Relaxed point defects in BrPS2Zn4 (Pmn21)

Each is one defect in a periodic cell, named by the atoms that it adds and removes. Nearby atoms may have rearranged, and its site needn't be the most stable one. Unless it was free, the lattice is the bulk crystal's, which may come from another functional.

Zn in place of one P atom (Br8P7S16Zn33, charge +3), relaxed in r2SCAN:
64
Lattice="7.7869 6.8188 -6.433 7.7869 -6.8188 -6.433 -7.7869 6.8188 -6.433" pbc="T T T"
Zn 7.785 5.192 -16.817
S 5.786 4.508 -16.075
S 9.785 4.51 -16.075
Br 3.988 7.973 -16.079
Zn 7.785 1.435 -13.854
Zn 2.175 4.499 -13.78
Zn 2.248 11.249 -13.795
Zn 5.544 4.448 -13.733
Zn 10.028 4.447 -13.735
Zn 3.954 1.082 -13.403
Zn 11.619 1.084 -13.402
Zn 3.839 7.894 -13.33
S 1.951 2.291 -12.931
S 5.856 2.322 -12.874
S 9.716 2.323 -12.874
P 3.872 5.687 -12.86
Br 7.787 5.693 -12.918
S 1.933 9.146 -12.872
Br -0.001 12.54 -12.794
Zn 3.934 -1.461 -10.673
Zn 11.638 -1.458 -10.674
Zn -2.119 2.602 -10.72
Zn 2.126 2.61 -10.726
Zn 6.126 2.353 -10.562
Zn 9.444 2.353 -10.563
Zn 3.918 5.435 -10.6
Zn -1.723 9.131 -10.554
Zn 1.72 9.132 -10.553
Zn -0.002 5.778 -10.255
Zn 7.786 -1.105 -10.172
Zn 7.786 5.699 -10.052
S 5.839 -2.316 -9.659
S 9.734 -2.316 -9.658
P 7.784 1.101 -9.654
S 5.836 4.486 -9.662
S 9.737 4.485 -9.663
P -0.001 7.961 -9.667
Zn -0.011 1.111 -9.551
Br 3.794 1.153 -9.645
S -1.913 4.537 -9.631
S 1.91 4.54 -9.629
Br -3.884 7.956 -9.638
Br 3.882 7.956 -9.638
Zn 7.784 -5.394 -7.442
Zn 7.785 1.436 -7.41
Zn 5.537 4.431 -7.361
Zn 5.609 -2.319 -7.347
Zn -2.156 4.52 -7.293
Zn 2.154 4.521 -7.292
Zn 3.945 1.075 -6.896
Zn -0.001 1.329 -6.615
S 5.834 -4.526 -6.494
P -3.899 5.7 -6.467
P 3.897 5.702 -6.468
Br 7.785 -1.165 -6.434
P 3.912 -1.132 -6.427
S -1.999 2.332 -6.442
S 1.996 2.331 -6.442
S 5.851 2.326 -6.44
Br -0.001 5.666 -6.422
Zn 3.868 -1.386 -4.169
Zn -1.75 2.353 -4.063
Zn 1.748 2.354 -4.064
P -0.001 1.123 -3.268

Zn in place of one P atom (Br8P7S16Zn33, charge -3), relaxed in r2SCAN:
64
Lattice="7.7869 6.8188 -6.433 7.7869 -6.8188 -6.433 -7.7869 6.8188 -6.433" pbc="T T T"
Zn 6.681 7 -16.161
S 5.691 4.431 -16.012
S 9.985 4.377 -15.974
Zn 7.736 1.453 -13.788
Zn 5.513 4.434 -13.732
Zn 2.194 4.462 -13.75
Zn 9.997 4.455 -13.653
Zn 2.138 11.3 -13.708
Zn 11.696 1.11 -13.35
Zn 3.752 1.131 -13.314
Zn 3.897 7.934 -13.349
S 1.868 2.367 -12.872
S 5.763 2.28 -12.822
S 9.72 2.284 -12.825
Br -0.031 5.722 -12.82
P 3.86 5.713 -12.832
S 1.915 9.139 -12.827
Br 7.77 5.407 -12.749
Zn 11.63 -1.476 -10.579
Zn 4.028 -1.443 -10.594
Zn -1.368 2.423 -10.62
Zn 3.805 5.365 -10.587
Zn 6.032 2.347 -10.506
Zn 9.46 2.356 -10.501
Zn -1.733 9.194 -10.488
Zn 1.689 9.161 -10.505
Zn 0.995 2.034 -10.331
Zn 7.812 -1.048 -10.158
Zn 1.153 -0.399 -10.159
Zn 7.758 5.677 -10.175
Zn 0.015 5.713 -10.03
S 5.935 -2.333 -9.665
S 9.673 -2.334 -9.646
P 7.751 1.156 -9.631
S -1.989 4.542 -9.624
S 1.931 4.49 -9.616
S 5.781 4.494 -9.637
S 9.739 4.496 -9.621
Br 3.897 7.93 -9.632
P -0.027 7.961 -9.617
Br 4.04 1.07 -9.526
Br 11.453 1.109 -9.536
Zn 0.132 1.431 -8
Zn 7.768 -5.327 -7.47
Zn 5.543 -2.29 -7.362
Zn 7.764 1.439 -7.37
Zn -2.288 4.462 -7.317
Zn 2.243 4.473 -7.342
Zn 5.585 4.483 -7.3
Zn 3.867 1.146 -6.903
S 5.795 -4.423 -6.552
Br 7.75 5.635 -6.628
S -1.982 2.348 -6.482
P 3.887 -1.075 -6.392
S 5.84 2.33 -6.388
S 1.963 2.361 -6.431
P -3.944 5.723 -6.403
Br -0.024 5.71 -6.397
P 3.892 5.718 -6.396
Zn -1.692 2.337 -4.21
Zn 1.661 2.338 -4.154
Zn 3.891 -1.41 -4.146
P -0.032 1.093 -3.282
Br 3.837 1.103 -3.169

Zn in place of one P atom (Br8P7S16Zn33, charge -2, atomic moments summing to 0.5 μB), relaxed in r2SCAN:
64
Lattice="7.7869 6.8188 -6.433 7.7869 -6.8188 -6.433 -7.7869 6.8188 -6.433" pbc="T T T"
S 5.829 4.565 -16.052
S 9.999 4.378 -15.977
Zn 7.015 7.372 -16.011
Zn 7.735 1.458 -13.792
Zn 2.168 4.467 -13.784
Zn 5.502 4.462 -13.793
Zn 2.112 11.309 -13.694
Zn 10.004 4.434 -13.642
Zn 11.645 1.072 -13.374
Zn 3.85 7.907 -13.365
Zn 3.782 1.125 -13.336
S 1.855 2.344 -12.934
S 5.763 2.307 -12.849
S 9.707 2.278 -12.811
Br -0.032 5.701 -12.82
P 3.837 5.689 -12.838
S 1.892 9.137 -12.842
Br 7.775 5.42 -12.738
Zn -1.395 2.574 -10.723
Zn 4.075 -1.461 -10.589
Zn 11.698 -1.463 -10.59
Zn 1.006 2.045 -10.617
Zn 3.775 5.268 -10.603
Zn 6.06 2.323 -10.532
Zn 9.5 2.329 -10.471
Zn 1.685 9.16 -10.524
Zn -1.702 9.276 -10.473
Zn 7.843 -1.066 -10.165
Zn 1.318 -0.396 -10.225
Zn 7.747 5.642 -10.16
Zn 0.016 5.731 -10.044
S 9.718 -2.344 -9.679
S 5.96 -2.346 -9.649
P 7.769 1.135 -9.628
Br 11.569 1.123 -9.57
S 1.857 4.363 -9.65
S 5.77 4.459 -9.642
S 9.733 4.49 -9.606
S -2.001 4.574 -9.614
Br 3.86 7.884 -9.639
P -0.029 7.974 -9.619
Br 4.026 1.076 -9.523
Zn 7.729 -5.378 -7.48
Zn -0.017 1.324 -7.504
Zn 5.55 -2.288 -7.354
Zn 7.726 1.437 -7.368
Zn 2.186 4.45 -7.366
Zn -2.293 4.47 -7.306
Zn 5.566 4.477 -7.31
Zn 3.863 1.126 -6.909
S 5.756 -4.452 -6.573
Br 7.72 5.658 -6.556
P 3.883 -1.087 -6.383
S 1.906 2.32 -6.445
S 5.811 2.335 -6.379
S -2.04 2.357 -6.412
P -3.962 5.724 -6.389
Br -0.046 5.689 -6.403
P 3.848 5.68 -6.42
Zn 3.866 -1.381 -4.131
Zn -1.732 2.304 -4.136
Zn 1.639 2.33 -4.137
P -0.041 1.059 -3.287
Br 3.846 1.157 -3.178

S in place of one P atom (Br20P19S41Zn80, charge +1), relaxed in r2SCAN:
160
Lattice="-15.5737 0 0 -7.7869 -6.8188 12.8661 -7.7869 13.6376 6.433" pbc="T T T"
Zn -17.345 2.372 2.317
Zn -13.802 2.372 2.318
Zn -9.458 2.356 2.312
Zn -6.115 2.355 2.313
Zn -15.574 -1.161 2.667
Zn -7.787 -1.11 2.698
Zn -7.786 5.714 2.711
S -15.573 1.127 3.215
P -7.787 1.107 3.212
Br -11.732 1.153 3.218
Br -3.841 1.153 3.218
S -17.504 4.483 3.225
S -13.643 4.484 3.227
S -9.734 4.49 3.214
S -5.839 4.489 3.216
Zn -17.8 -2.347 5.549
Zn -13.348 -2.348 5.55
Zn -9.972 -2.344 5.549
Zn -7.787 1.449 5.464
Zn -9.978 4.483 5.545
Zn -5.595 4.484 5.547
Zn -15.575 8.274 5.461
Zn -7.787 8.263 5.46
Zn -21.138 11.277 5.533
Zn -17.76 11.293 5.532
Zn -13.387 11.293 5.534
Zn -10.009 11.277 5.531
Zn -5.602 -2.344 5.55
Zn -15.574 1.391 5.557
Zn -17.764 4.494 5.561
Zn -13.383 4.494 5.562
Zn -19.493 1.103 5.948
Zn -11.654 1.103 5.948
Zn -19.464 7.929 5.933
Zn -11.684 7.929 5.934
P -19.479 -1.111 6.435
Br -15.574 -1.097 6.395
P -11.668 -1.111 6.435
Br -7.787 -1.149 6.446
S -17.519 2.314 6.399
S -13.629 2.314 6.399
S -9.73 2.333 6.435
S -5.844 2.333 6.434
P -19.47 5.71 6.426
Br -15.574 5.664 6.442
P -11.676 5.71 6.426
Br -7.787 5.673 6.448
S -21.417 9.147 6.434
S -17.518 9.147 6.432
S -13.63 9.147 6.432
S -9.731 9.147 6.434
P -19.46 12.523 6.416
Br -15.574 12.489 6.444
P -11.686 12.523 6.415
Br -7.787 12.511 6.503
Zn -19.476 -1.44 8.692
Zn -11.673 -1.44 8.692
Zn -19.475 5.381 8.679
Zn -11.674 5.381 8.679
Zn -19.441 12.182 8.658
Zn -11.708 12.183 8.658
Zn -17.267 -4.477 8.763
Zn -13.881 -4.477 8.763
Zn -9.482 -4.482 8.761
Zn -6.092 -4.482 8.76
Zn -21.669 2.343 8.769
Zn -17.275 2.337 8.757
Zn -13.873 2.337 8.757
Zn -9.479 2.342 8.77
Zn -21.663 9.168 8.762
Zn -17.268 9.156 8.76
Zn -13.88 9.156 8.759
Zn -9.486 9.168 8.762
Zn -23.36 5.73 9.146
Zn -15.574 -1.106 9.182
Zn -7.786 -1.115 9.153
Zn -15.573 5.704 9.153
S -17.522 -2.322 9.643
S -13.625 -2.322 9.645
P -15.573 1.116 9.631
P -7.786 1.105 9.645
S -21.418 4.5 9.647
S -17.525 4.487 9.635
S -13.621 4.487 9.637
S -9.729 4.5 9.645
P -15.573 7.926 9.64
P -23.361 7.951 9.648
S -21.411 11.352 9.649
S -9.737 11.352 9.648
S -21.415 -2.336 9.663
S -9.732 -2.336 9.661
Br -19.468 1.146 9.658
Br -11.68 1.146 9.658
Br -19.474 7.984 9.661
Br -11.674 7.984 9.661
S -17.517 11.313 9.651
S -13.63 11.313 9.653
Zn -15.574 -5.379 11.888
Zn -7.787 -5.385 11.879
Zn -15.574 1.447 11.888
Zn -23.361 1.454 11.893
Zn -23.361 8.27 11.9
Zn -15.574 8.258 11.892
Zn -21.172 -2.342 11.986
Zn -17.768 -2.338 11.975
Zn -13.379 -2.337 11.976
Zn -9.975 -2.342 11.984
Zn -21.167 4.479 11.976
Zn -17.771 4.47 11.97
Zn -13.376 4.47 11.971
Zn -9.979 4.479 11.974
Zn -19.45 -5.719 12.355
Zn -11.698 -5.718 12.354
Zn -19.471 1.103 12.371
Zn -11.677 1.103 12.371
Zn -19.463 7.924 12.365
Zn -11.684 7.924 12.365
S -21.43 -4.516 12.884
S -17.517 -4.491 12.861
S -13.631 -4.491 12.861
S -9.718 -4.517 12.883
Br -23.361 -1.157 12.891
Br -15.574 -1.153 12.876
P -19.471 -1.119 12.86
P -11.675 -1.119 12.86
S -25.307 2.325 12.861
S -21.415 2.325 12.861
S -17.519 2.32 12.858
S -13.629 2.32 12.858
Br -23.361 5.68 12.872
P -19.464 5.706 12.85
Br -15.574 5.659 12.876
P -11.681 5.706 12.85
S -17.515 9.145 12.867
S -13.633 9.145 12.866
S -25.309 9.154 12.865
S -21.413 9.153 12.864
Zn -19.461 -1.436 15.114
Zn -11.688 -1.436 15.114
Zn -27.256 5.377 15.102
Zn -19.466 5.377 15.102
Zn -25.059 2.342 15.188
Zn -21.663 2.342 15.188
Zn -17.269 2.336 15.188
Zn -13.879 2.336 15.188
Zn -23.361 -1.087 15.564
Zn -23.36 5.706 15.568
Zn -15.573 5.7 15.563
Br -27.249 1.136 16.097
P -23.361 1.119 16.077
Br -19.473 1.136 16.097
P -15.574 1.113 16.075
S -25.31 4.493 16.073
S -21.411 4.493 16.075
S -17.52 4.489 16.079
S -13.627 4.488 16.081
P -23.36 7.924 16.071
P -15.573 7.919 16.07
Br -27.254 7.969 16.1
Br -19.468 7.969 16.1

Br in place of one S atom (Br21P20S39Zn80, charge +1), relaxed in r2SCAN:
160
Lattice="-15.5737 0 0 -7.7869 -6.8188 12.8661 -7.7869 13.6376 6.433" pbc="T T T"
Zn -6.093 2.345 2.34
Zn -9.447 2.365 2.341
Zn -17.282 2.348 2.355
Zn -15.568 -1.138 2.739
Zn -7.783 -1.113 2.707
Zn -13.847 2.327 2.66
Zn -7.779 5.72 2.716
Zn -15.595 5.721 2.755
P -15.619 1.08 3.239
P -7.781 1.104 3.217
Br -3.895 1.15 3.228
Br -11.658 1.15 3.225
S -17.527 4.494 3.226
S -13.62 4.527 3.244
S -9.729 4.5 3.224
S -5.84 4.496 3.22
Zn -17.771 -2.342 5.539
Zn -9.984 -2.34 5.545
Zn -5.593 -2.343 5.545
Zn -15.605 1.417 5.504
Zn -7.79 1.452 5.468
Zn -15.57 8.263 5.466
Zn -7.79 8.264 5.465
Zn -21.171 11.285 5.508
Zn -17.772 11.253 5.543
Zn -13.388 11.294 5.545
Zn -10.017 11.283 5.54
Zn -13.372 -2.345 5.556
Zn -17.786 4.479 5.561
Zn -13.387 4.5 5.595
Zn -9.984 4.485 5.56
Zn -5.601 4.479 5.552
Zn -19.479 1.112 5.936
Zn -19.474 7.924 5.935
Zn -11.684 7.929 5.942
Zn -11.682 1.114 5.966
P -19.468 -1.109 6.413
P -11.678 -1.107 6.423
Br -7.79 -1.147 6.444
S -17.536 2.329 6.446
S -13.642 2.327 6.429
S -9.736 2.332 6.435
S -5.848 2.327 6.436
P -19.481 5.71 6.433
P -11.675 5.715 6.445
Br -7.79 5.674 6.449
S -17.516 9.124 6.44
S -13.63 9.147 6.435
S -9.735 9.148 6.432
S -21.419 9.157 6.429
P -19.475 12.48 6.438
Br -15.588 12.494 6.442
P -11.694 12.529 6.43
Br -7.801 12.509 6.446
Br -15.576 -1.152 6.452
Br -15.581 5.669 6.451
Zn -17.239 -4.469 8.744
Zn -9.495 -4.477 8.74
Zn -19.455 -1.417 8.662
Zn -11.692 -1.434 8.674
Zn -19.472 5.381 8.685
Zn -11.677 5.384 8.697
Zn -19.46 12.174 8.698
Zn -11.684 12.195 8.682
Zn -13.878 -4.478 8.758
Zn -6.094 -4.473 8.772
Zn -21.668 2.341 8.762
Zn -17.271 2.343 8.771
Zn -13.878 2.338 8.767
Zn -9.484 2.345 8.765
Zn -21.666 9.152 8.76
Zn -17.267 9.152 8.768
Zn -13.878 9.157 8.763
Zn -9.483 9.153 8.761
Zn -15.566 -1.102 9.145
Zn -7.822 -1.09 9.105
Zn -23.358 5.705 9.148
Zn -15.575 5.706 9.157
S -21.429 -2.303 9.609
S -17.524 -2.322 9.632
S -13.628 -2.327 9.649
S -9.74 -2.33 9.636
P -15.575 1.112 9.646
P -7.79 1.115 9.646
S -13.624 4.49 9.648
P -23.361 7.926 9.643
P -15.568 7.927 9.648
S -9.734 11.307 9.644
Br -19.47 1.143 9.674
Br -11.678 1.144 9.662
S -21.413 4.489 9.652
S -17.526 4.494 9.651
S -9.732 4.493 9.653
Br -19.469 7.971 9.663
Br -11.681 7.973 9.674
S -21.407 11.305 9.655
S -17.517 11.31 9.65
S -13.628 11.311 9.651
Zn -8.075 -5.537 11.827
Zn -15.52 -5.373 11.886
Zn -17.764 -2.307 11.943
Zn -10.004 -2.323 11.948
Zn -21.191 -2.046 11.868
Zn -23.362 1.473 11.89
Zn -15.571 1.452 11.895
Zn -23.361 8.26 11.893
Zn -15.573 8.268 11.896
Zn -13.373 -2.321 11.972
Zn -21.169 4.483 11.979
Zn -17.774 4.488 11.976
Zn -13.373 4.478 11.975
Zn -9.978 4.483 11.978
Zn -19.146 -5.851 12.241
Zn -11.724 -5.715 12.368
Zn -19.451 1.139 12.373
Zn -11.679 1.119 12.364
Zn -19.473 7.924 12.361
Zn -11.679 7.929 12.365
Br -21.409 -4.499 12.875
S -13.625 -4.469 12.877
S -9.783 -4.472 12.891
S -17.46 -4.449 12.864
Br -23.367 -1.16 12.883
P -19.433 -1.085 12.886
Br -15.577 -1.147 12.877
P -11.677 -1.098 12.864
S -25.304 2.332 12.866
S -21.412 2.328 12.866
S -17.508 2.341 12.867
S -13.627 2.33 12.865
Br -23.362 5.669 12.884
P -19.471 5.71 12.86
Br -15.571 5.672 12.877
P -11.679 5.711 12.854
S -25.304 9.149 12.863
S -21.419 9.145 12.865
S -17.523 9.145 12.856
S -13.631 9.147 12.885
Zn -19.452 -1.421 15.142
Zn -11.687 -1.433 15.117
Zn -27.245 5.353 15.096
Zn -19.472 5.379 15.109
Zn -25.06 2.338 15.194
Zn -21.663 2.342 15.194
Zn -17.267 2.341 15.195
Zn -13.877 2.333 15.19
Zn -15.583 5.686 15.542
Zn -23.357 5.702 15.572
P -15.578 7.911 16.037
Br -27.253 1.148 16.099
P -23.36 1.12 16.08
Br -19.466 1.145 16.1
P -15.574 1.116 16.08
S -25.308 4.49 16.086
S -21.412 4.491 16.083
S -17.529 4.492 16.085
S -13.628 4.494 16.066
P -23.354 7.922 16.074
Br -27.239 7.974 16.108
Br -19.464 7.972 16.101

S in place of one Br atom (Br19P20S41Zn80, charge -1), relaxed in r2SCAN:
160
Lattice="-15.5737 0 0 -7.7869 -6.8188 12.8661 -7.7869 13.6376 6.433" pbc="T T T"
Zn -9.485 2.337 2.326
Zn -6.09 2.336 2.326
Zn -17.261 2.36 2.312
Zn -13.889 2.362 2.311
Zn -15.574 -1.096 2.713
Zn -7.787 -1.113 2.716
Zn -7.788 5.706 2.7
P -15.574 1.118 3.206
Br -11.681 1.14 3.234
P -7.787 1.108 3.207
Br -3.894 1.139 3.235
S -17.498 4.514 3.185
S -13.648 4.514 3.188
S -9.736 4.49 3.209
S -5.84 4.488 3.211
Zn -15.575 8.234 5.437
Zn -17.779 -2.341 5.548
Zn -13.373 -2.34 5.547
Zn -9.992 -2.345 5.544
Zn -5.586 -2.345 5.544
Zn -7.788 1.445 5.46
Zn -15.575 1.453 5.455
Zn -17.761 4.49 5.496
Zn -13.388 4.492 5.499
Zn -9.99 4.469 5.538
Zn -5.586 4.47 5.539
Zn -7.787 8.264 5.459
Zn -21.165 11.297 5.544
Zn -17.778 11.295 5.539
Zn -13.37 11.296 5.54
Zn -9.982 11.297 5.542
Zn -19.467 1.106 5.942
Zn -11.683 1.106 5.94
Zn -19.467 7.919 5.921
Zn -11.682 7.92 5.922
Br -15.575 -1.156 6.444
Br -7.79 -1.161 6.41
P -19.47 -1.114 6.439
P -11.681 -1.113 6.439
S -17.519 2.338 6.424
S -13.63 2.338 6.424
S -9.73 2.322 6.438
S -5.847 2.323 6.438
P -19.46 5.701 6.419
P -11.688 5.702 6.418
Br -7.787 5.667 6.443
S -21.415 9.144 6.433
S -17.517 9.141 6.423
S -13.632 9.142 6.423
S -9.733 9.144 6.434
P -19.47 12.535 6.419
Br -15.575 12.481 6.447
P -11.676 12.536 6.418
Br -7.787 12.476 6.45
Br -15.576 5.665 6.454
Zn -19.497 -1.449 8.7
Zn -11.655 -1.448 8.7
Zn -19.469 5.374 8.672
Zn -11.681 5.375 8.672
Zn -19.469 12.204 8.671
Zn -11.68 12.204 8.67
Zn -17.27 -4.482 8.762
Zn -13.879 -4.482 8.761
Zn -9.478 -4.444 8.787
Zn -6.098 -4.446 8.786
Zn -21.681 2.326 8.781
Zn -17.278 2.332 8.758
Zn -13.87 2.333 8.758
Zn -9.466 2.327 8.78
Zn -21.669 9.16 8.762
Zn -17.266 9.156 8.752
Zn -13.883 9.157 8.752
Zn -9.48 9.16 8.762
Zn -7.788 -1.105 9.127
Zn -15.573 5.712 9.139
Zn -15.575 -1.118 9.154
Zn -23.361 5.698 9.151
S -17.525 -2.333 9.644
S -13.624 -2.333 9.644
P -15.573 1.108 9.635
S -21.41 4.49 9.648
S -17.518 4.491 9.645
S -13.628 4.491 9.648
S -9.739 4.49 9.646
P -23.361 7.923 9.641
S -21.412 11.313 9.649
S -17.525 11.307 9.642
S -13.622 11.307 9.644
S -9.737 11.314 9.649
S -21.423 -2.311 9.679
S -9.726 -2.31 9.675
Br -19.466 1.149 9.66
Br -11.683 1.15 9.66
P -7.787 1.099 9.68
P -15.574 7.933 9.651
Br -19.467 7.968 9.658
Br -11.681 7.969 9.658
Zn -15.575 -5.372 11.891
Zn -7.787 -5.342 11.91
Zn -15.574 1.437 11.89
Zn -23.361 8.256 11.894
Zn -15.575 8.266 11.905
Zn -17.811 -2.354 11.971
Zn -13.335 -2.355 11.971
Zn -23.362 1.094 11.994
Zn -21.167 4.428 11.981
Zn -9.981 4.426 11.979
Zn -17.772 4.472 11.976
Zn -13.374 4.471 11.978
Zn -21.393 -2.176 12.088
Zn -9.756 -2.178 12.085
Zn -19.499 -5.692 12.372
Zn -11.649 -5.691 12.372
Zn -19.473 1.102 12.406
Zn -11.676 1.099 12.406
Zn -19.465 7.914 12.371
Zn -11.683 7.913 12.371
P -19.494 -1.123 12.844
P -11.652 -1.125 12.846
S -21.438 2.291 12.85
S -21.419 -4.456 12.86
S -17.522 -4.501 12.863
S -13.628 -4.502 12.863
S -9.728 -4.456 12.861
Br -15.573 -1.156 12.874
S -23.362 -1.142 12.859
S -25.286 2.289 12.851
S -17.511 2.327 12.867
S -13.637 2.326 12.868
Br -23.361 5.663 12.875
P -19.478 5.692 12.852
Br -15.574 5.669 12.881
P -11.667 5.691 12.853
S -25.307 9.14 12.861
S -21.415 9.141 12.861
S -17.522 9.144 12.876
S -13.626 9.142 12.876
Zn -19.484 -1.454 15.094
Zn -11.666 -1.46 15.094
Zn -27.251 5.378 15.109
Zn -19.472 5.377 15.108
Zn -23.359 -1.079 15.227
Zn -25.031 2.333 15.173
Zn -21.692 2.333 15.171
Zn -17.274 2.335 15.198
Zn -13.874 2.336 15.198
Zn -23.36 5.702 15.575
Zn -15.574 5.729 15.587
P -23.361 1.072 16.059
P -15.573 1.107 16.074
Br -27.257 1.158 16.106
Br -19.464 1.158 16.107
S -25.307 4.486 16.078
S -21.414 4.485 16.079
S -17.519 4.496 16.077
S -13.628 4.496 16.079
P -23.361 7.923 16.072
P -15.575 7.942 16.087
Br -27.255 7.962 16.089
Br -19.468 7.962 16.089

P in place of one S atom (Br20P21S39Zn80, charge -1), relaxed in r2SCAN:
160
Lattice="-15.5737 0 0 -7.7869 -6.8188 12.8661 -7.7869 13.6376 6.433" pbc="T T T"
Zn -17.243 2.333 2.302
Zn -9.494 2.33 2.32
Zn -6.091 2.334 2.328
Zn -13.917 2.355 2.261
Zn -15.573 -1.086 2.703
Zn -7.786 -1.11 2.717
Zn -15.563 5.709 2.697
Zn -7.8 5.703 2.707
P -15.57 1.118 3.245
P -7.788 1.111 3.208
Br -3.896 1.146 3.234
S -17.52 4.49 3.209
S -9.747 4.489 3.208
S -5.842 4.493 3.211
Br -11.662 1.12 3.274
S -13.639 4.5 3.252
Zn -17.766 -2.343 5.536
Zn -13.373 -2.334 5.538
Zn -9.993 -2.33 5.538
Zn -5.585 -2.339 5.549
Zn -15.58 1.449 5.48
Zn -7.788 1.444 5.458
Zn -17.767 4.475 5.531
Zn -9.997 4.47 5.532
Zn -5.591 4.475 5.537
Zn -15.572 8.259 5.459
Zn -7.787 8.265 5.464
Zn -17.76 11.277 5.54
Zn -13.378 11.294 5.545
Zn -13.38 4.48 5.553
Zn -21.152 11.312 5.566
Zn -9.971 11.297 5.555
Zn -19.467 1.108 5.927
Zn -11.679 1.104 5.913
Zn -19.468 7.922 5.934
Zn -11.683 7.917 5.928
P -19.457 -1.108 6.419
P -11.684 -1.109 6.441
Br -7.79 -1.147 6.437
S -17.527 2.333 6.443
S -13.626 2.325 6.445
S -9.729 2.326 6.437
S -5.845 2.327 6.434
P -19.465 5.701 6.419
P -11.679 5.704 6.437
Br -7.788 5.659 6.444
S -21.412 9.137 6.431
S -17.512 9.127 6.435
S -13.629 9.14 6.433
S -9.738 9.134 6.433
P -19.43 12.522 6.414
Br -15.564 12.477 6.449
P -11.681 12.522 6.421
Br -15.572 -1.161 6.459
Br -15.578 5.668 6.46
Br -7.792 12.42 6.458
Zn -19.472 -1.443 8.673
Zn -11.678 -1.449 8.692
Zn -19.466 5.382 8.672
Zn -11.679 5.378 8.687
Zn -19.465 12.211 8.665
Zn -11.681 12.203 8.675
Zn -17.29 -4.491 8.766
Zn -13.881 -4.482 8.762
Zn -9.487 -4.475 8.752
Zn -6.103 -4.478 8.782
Zn -21.668 2.338 8.764
Zn -17.27 2.339 8.767
Zn -13.881 2.333 8.765
Zn -9.482 2.339 8.763
Zn -21.667 9.167 8.757
Zn -17.266 9.159 8.764
Zn -13.88 9.158 8.763
Zn -9.482 9.161 8.76
Zn -23.361 5.713 9.14
Zn -15.572 5.709 9.149
Zn -15.584 -1.121 9.157
Zn -7.775 -1.113 9.152
S -21.407 -2.31 9.626
P -15.577 1.105 9.649
P -7.79 1.111 9.647
S -21.411 4.498 9.644
P -23.358 7.931 9.64
P -15.573 7.928 9.649
S -21.41 11.316 9.647
S -17.518 11.309 9.646
S -13.623 11.309 9.649
S -9.736 11.311 9.643
S -17.53 -2.334 9.654
S -13.629 -2.33 9.657
S -9.732 -2.324 9.654
Br -19.465 1.162 9.661
Br -11.683 1.151 9.67
S -17.522 4.496 9.651
S -13.627 4.488 9.653
S -9.732 4.494 9.652
Br -19.469 7.964 9.659
Br -11.68 7.964 9.661
Zn -15.576 -5.368 11.894
Zn -7.717 -5.323 11.884
Zn -23.363 1.411 11.909
Zn -15.572 1.443 11.9
Zn -23.363 8.267 11.892
Zn -15.572 8.273 11.9
Zn -21.135 -2.413 11.99
Zn -17.807 -2.368 11.995
Zn -13.383 -2.343 11.988
Zn -9.97 -2.344 11.996
Zn -21.164 4.48 11.975
Zn -17.77 4.488 11.98
Zn -13.383 4.478 11.982
Zn -9.994 4.477 11.98
Zn -19.552 -5.69 12.422
Zn -11.678 -5.71 12.376
Zn -19.456 1.124 12.375
Zn -11.68 1.103 12.373
Zn -19.469 7.932 12.367
Zn -11.69 7.926 12.377
P -19.48 -1.084 12.842
P -21.428 -4.485 12.872
S -17.501 -4.512 12.864
S -13.63 -4.495 12.867
S -9.75 -4.502 12.851
Br -23.384 -1.093 12.889
Br -15.579 -1.144 12.881
P -11.683 -1.114 12.858
S -25.308 2.329 12.863
S -21.42 2.334 12.863
S -17.507 2.345 12.87
S -13.627 2.327 12.868
Br -23.363 5.672 12.876
P -19.471 5.714 12.859
Br -15.577 5.669 12.868
P -11.686 5.705 12.863
S -25.307 9.142 12.859
S -21.419 9.149 12.863
S -17.526 9.155 12.853
S -13.632 9.152 12.866
Zn -19.505 -1.476 15.082
Zn -11.676 -1.441 15.111
Zn -27.262 5.393 15.124
Zn -19.467 5.381 15.112
Zn -25.053 2.338 15.191
Zn -21.663 2.339 15.194
Zn -17.271 2.34 15.201
Zn -13.884 2.343 15.199
Zn -23.363 5.711 15.581
Zn -15.574 5.712 15.586
Br -27.252 7.949 16.041
P -23.359 1.111 16.076
P -15.576 1.106 16.079
Br -27.258 1.152 16.096
Br -19.468 1.155 16.099
S -25.307 4.487 16.074
S -21.414 4.493 16.081
S -17.526 4.49 16.084
S -13.627 4.489 16.09
P -23.364 7.93 16.073
P -15.602 7.923 16.063
Br -19.477 7.962 16.091
